Relaxed surfaces of MgCd3Te4 (I-42m)

Miller indices refer to the conventional cell with roughly a = 6.5 Å, c = 13.0 Å. A slab's termination, or an adsorbate's site, needn't be the most stable one. Unless it was free, the lattice is the bulk crystal's, which may come from another functional.

A (103) slab (18 Cd, 6 Mg and 24 Te atoms), relaxed in r2SCAN+rVV10 with the first 18 atoms held:
48
Lattice="12.1545 0 0 3.4728 12.5212 0 0 0 25.1913" pbc="T T F"
Cd 9.55 4.093 10.794
Cd 11.286 10.354 10.794
Te 12.173 5.032 11.248
Te 13.91 11.293 11.248
Mg 1.736 2.89 11.695
Mg 3.473 9.15 11.695
Te 4.312 3.842 12.141
Te 6.048 10.102 12.141
Cd 6.077 1.686 12.596
Cd 7.813 7.946 12.596
Te 8.681 2.668 13.071
Te 10.417 8.929 13.071
Cd 10.418 0.482 13.497
Cd 12.154 6.742 13.497
Te 0.879 1.461 13.923
Te 2.615 7.722 13.923
Cd 4.341 5.538 14.398
Cd 6.077 11.799 14.398
Te 6.958 9.873 7.341
Te 5.383 3.907 7.485
Cd 3.385 2.437 8.338
Te 9.616 2.76 8.261
Te 11.36 8.895 8.394
Mg 8.697 8.27 8.538
Mg 7.025 2.031 8.667
Te 3.553 7.739 9.312
Cd 10.958 0.756 9.432
Cd 13.058 7.106 9.579
Te 1.632 0.957 9.661
Cd 6.982 11.16 9.683
Cd 5.099 5.519 9.924
Te 6.035 0.061 10.29
Te 7.827 6.286 10.317
Te 5.308 0.177 14.845
Te 6.951 6.531 14.877
Mg 8.843 4.487 15.285
Mg 10.345 10.354 15.469
Cd 1.054 3.672 15.62
Te 13.052 11.284 15.604
Cd 3.267 9.631 15.764
Te 11.291 5.584 15.916
Cd 5.356 2.458 16.422
Cd 7.406 8.718 16.636
Te 3.447 4.366 16.813
Cd 8.764 0.956 16.852
Te 5.416 10.685 16.931
Te 7.77 3.253 17.638
Te 9.763 9.219 17.791
